Relaxed surfaces of CaGdO2 (R-3m)

Miller indices refer to the conventional cell with roughly a = 3.4 Å, c = 17.2 Å. A slab's termination, or an adsorbate's site, needn't be the most stable one. Unless it was free, the lattice is the bulk crystal's, which may come from another functional.

A (10-14) slab (12 Ca, 12 Gd and 24 O atoms), relaxed in r2SCAN+rVV10:
48
Lattice="6.7634 0 0 0 6.852 0 0 0 27.4672" pbc="T T F"
Ca 3.33 3.283 7.647
Ca 6.711 3.283 7.647
Gd 3.323 6.707 7.717
Gd 6.705 6.707 7.717
O 1.637 1.527 7.792
O 5.018 1.527 7.792
O 1.635 5.064 7.783
O 5.017 5.064 7.783
O 3.321 3.298 9.989
O 6.703 3.298 9.989
O 3.344 6.648 10.027
O 6.725 6.648 10.027
Ca 1.649 4.927 10.131
Ca 5.031 4.927 10.131
Gd 1.636 1.586 10.184
Gd 5.017 1.586 10.184
Gd 0 3.151 12.498
Gd 3.381 3.151 12.498
O 1.677 4.924 12.522
O 5.059 4.924 12.522
Ca 3.369 6.609 12.523
Ca 6.751 6.609 12.523
O 1.697 1.414 12.615
O 5.079 1.414 12.615
Ca 1.704 1.378 14.945
Ca 5.085 1.378 14.945
O 0.014 3.063 14.946
O 3.396 3.063 14.946
O 3.375 6.573 14.852
O 6.757 6.573 14.852
Gd 1.691 4.836 14.969
Gd 5.073 4.836 14.969
Ca 0.042 3.06 17.336
Ca 3.423 3.06 17.336
Gd 0.055 6.401 17.283
Gd 3.437 6.401 17.283
O 1.729 1.339 17.44
O 5.111 1.339 17.44
O 1.751 4.689 17.478
O 5.133 4.689 17.478
O 0.056 2.923 19.684
O 3.438 2.923 19.684
O 0.054 6.46 19.675
O 3.436 6.46 19.675
Gd 1.749 1.28 19.75
Gd 5.131 1.28 19.75
Ca 1.743 4.704 19.82
Ca 5.125 4.704 19.82

A (10-17) slab (24 Ca, 24 Gd and 48 O atoms), relaxed in r2SCAN+rVV10:
96
Lattice="6.7634 0 0 0 17.6703 0 0 0 26.5838" pbc="T T F"
Ca 1.73 1.49 7.201
Ca 3.343 10.326 7.201
O 0.153 0.258 8.408
O 3.249 0.26 8.416
Gd 3.372 7.4 8.448
Gd 6.756 7.724 8.447
O 1.824 9.094 8.416
O 4.92 9.093 8.408
Gd 1.701 16.235 8.449
Gd 5.08 16.559 8.448
O 5.116 6.136 9.159
O 1.619 6.169 9.19
O 3.454 15.004 9.191
O 6.72 14.971 9.159
Ca 0.001 4.451 9.437
Ca 5.072 13.286 9.437
Ca 3.374 4.343 9.501
Ca 1.698 13.178 9.501
O 1.685 2.777 10.081
O 5.071 2.81 10.134
O 0.001 11.645 10.134
O 3.388 11.612 10.081
Gd 0.004 1.216 10.459
Gd 3.368 1.195 10.478
Gd 1.705 10.03 10.478
Gd 5.069 10.051 10.459
O 6.761 8.4 10.859
O 5.076 17.235 10.858
O 3.382 8.41 10.985
O 1.69 17.245 10.984
Ca 1.684 6.697 11.433
Ca 5.066 6.695 11.424
Ca 0.006 15.53 11.424
Ca 3.388 15.532 11.433
O 3.359 5.092 11.729
O 6.747 5.093 11.737
O 1.713 13.927 11.729
O 5.089 13.928 11.737
Gd 1.669 3.498 12.418
Gd 5.056 3.501 12.421
Gd 0.017 12.336 12.421
Gd 3.404 12.333 12.418
O 3.38 1.721 12.82
O 6.754 1.725 12.814
O 1.692 10.556 12.821
O 5.082 10.56 12.814
Ca 1.69 0.136 13.295
Ca 5.072 0.134 13.288
Ca 0.001 8.969 13.289
Ca 3.383 8.971 13.296
O 1.7 7.38 13.77
O 5.074 7.384 13.763
O 3.372 16.215 13.77
O 6.762 16.219 13.763
Gd 0.022 5.607 14.166
Gd 3.399 5.604 14.162
Gd 1.674 14.439 14.162
Gd 5.05 14.442 14.166
O 1.707 4.012 14.847
O 3.365 12.847 14.847
O 5.095 4.013 14.855
O 6.741 12.848 14.855
Ca 0.007 2.408 15.151
Ca 3.388 2.41 15.16
Ca 1.684 11.245 15.16
Ca 5.066 11.243 15.151
O 5.072 0.695 15.599
O 0.001 9.531 15.6
O 1.694 0.705 15.725
O 3.379 9.54 15.725
Gd 1.687 7.889 16.125
Gd 5.086 7.91 16.105
Gd 3.385 16.724 16.124
Gd 6.75 16.745 16.105
O 3.383 6.295 16.45
O 1.69 15.13 16.45
O 0.006 6.328 16.503
O 5.067 15.163 16.503
Ca 1.69 4.654 17.147
Ca 5.08 4.762 17.083
Ca 3.383 13.489 17.147
Ca 6.756 13.597 17.083
O 0.072 2.936 17.393
O 3.338 2.969 17.425
O 1.735 11.805 17.425
O 5 11.771 17.393
Gd 1.698 1.381 18.136
Gd 5.083 1.705 18.136
Gd 3.375 10.216 18.136
Gd 6.753 10.54 18.135
O 3.534 0.012 18.176
O 6.631 0.011 18.168
O 1.538 8.847 18.176
O 5.205 8.845 18.168
Ca 6.724 7.615 19.383
Ca 5.112 16.449 19.383

A (1 0 -1 10) slab (16 Ca, 16 Gd and 32 O atoms), relaxed in r2SCAN+rVV10:
64
Lattice="6.7634 0 0 0 11.2339 0 0 0 27.195" pbc="T T F"
O 3.36 4.516 8.114
O 6.742 4.516 8.114
Gd 1.67 3.17 8.385
Gd 5.052 3.17 8.385
Ca 3.356 8.785 8.436
Ca 6.738 8.785 8.436
O 3.361 1.823 9.332
O 6.742 1.823 9.332
O 1.666 7.371 9.274
O 5.047 7.371 9.274
Ca 1.671 0.236 9.913
Ca 5.052 0.236 9.913
Gd 3.356 5.846 9.878
Gd 6.738 5.846 9.878
O 3.344 9.922 10.489
O 6.726 9.922 10.489
O 1.67 4.288 10.589
O 5.052 4.288 10.589
Ca 3.368 2.742 11.431
Ca 6.75 2.742 11.431
Gd 1.658 8.444 11.43
Gd 5.04 8.444 11.43
O 1.682 1.228 12.104
O 5.063 1.228 12.104
O 3.371 6.768 12.118
O 6.752 6.768 12.118
Gd 0.009 10.851 12.824
Gd 3.391 10.851 12.824
Ca 1.684 5.268 12.885
Ca 5.066 5.268 12.885
O 3.364 3.746 13.498
O 6.745 3.746 13.498
O 1.709 9.317 13.697
O 5.091 9.317 13.697
Ca 0.007 7.795 14.31
Ca 3.389 7.795 14.31
Gd 1.682 2.213 14.371
Gd 5.064 2.213 14.371
O 0.009 0.601 15.091
O 3.391 0.601 15.091
O 1.702 6.296 15.077
O 5.084 6.296 15.077
Gd 0.033 4.62 15.765
Gd 3.415 4.62 15.765
Ca 1.704 10.322 15.764
Ca 5.086 10.322 15.764
O 0.021 8.775 16.606
O 3.402 8.775 16.606
O 1.728 3.142 16.706
O 5.11 3.142 16.706
Ca 0.02 1.594 17.282
Ca 3.402 1.594 17.282
Gd 1.716 7.217 17.317
Gd 5.098 7.217 17.317
O 1.712 0.006 17.863
O 5.094 0.006 17.863
O 0.025 5.693 17.921
O 3.407 5.693 17.921
Ca 1.717 4.279 18.759
Ca 5.098 4.279 18.759
Gd 0.021 9.894 18.81
Gd 3.403 9.894 18.81
O 1.713 8.548 19.081
O 5.094 8.548 19.081

A (0001) slab (8 Ca, 8 Gd and 16 O atoms), relaxed in r2SCAN+rVV10:
32
Lattice="5.8363 0 0 0 6.7634 0 0 0 26.687" pbc="T T F"
Ca 3.235 1.687 7.713
Ca 3.235 5.068 7.713
O 2.143 0.006 9.175
O 2.143 3.388 9.175
O 4.773 1.687 9.408
O 4.773 5.069 9.408
Gd 0.988 1.696 10.363
Gd 0.988 5.078 10.363
Gd 3.916 3.379 10.623
Gd 3.916 6.76 10.623
O 0.048 0.003 11.917
O 0.048 3.384 11.917
O 2.897 1.689 11.961
O 2.897 5.07 11.961
Ca 1.931 0 13.322
Ca 1.931 3.382 13.322
Ca 4.917 1.691 13.366
Ca 4.917 5.073 13.366
O 3.951 0.002 14.727
O 3.951 3.384 14.727
O 0.963 1.688 14.77
O 0.963 5.07 14.77
Gd 2.932 1.694 16.064
Gd 2.932 5.076 16.064
Gd 0.024 3.376 16.324
Gd 0.024 6.758 16.324
O 2.075 0.004 17.279
O 2.075 3.385 17.279
O 4.706 1.685 17.512
O 4.706 5.067 17.512
Ca 3.613 0.004 18.974
Ca 3.613 3.386 18.974
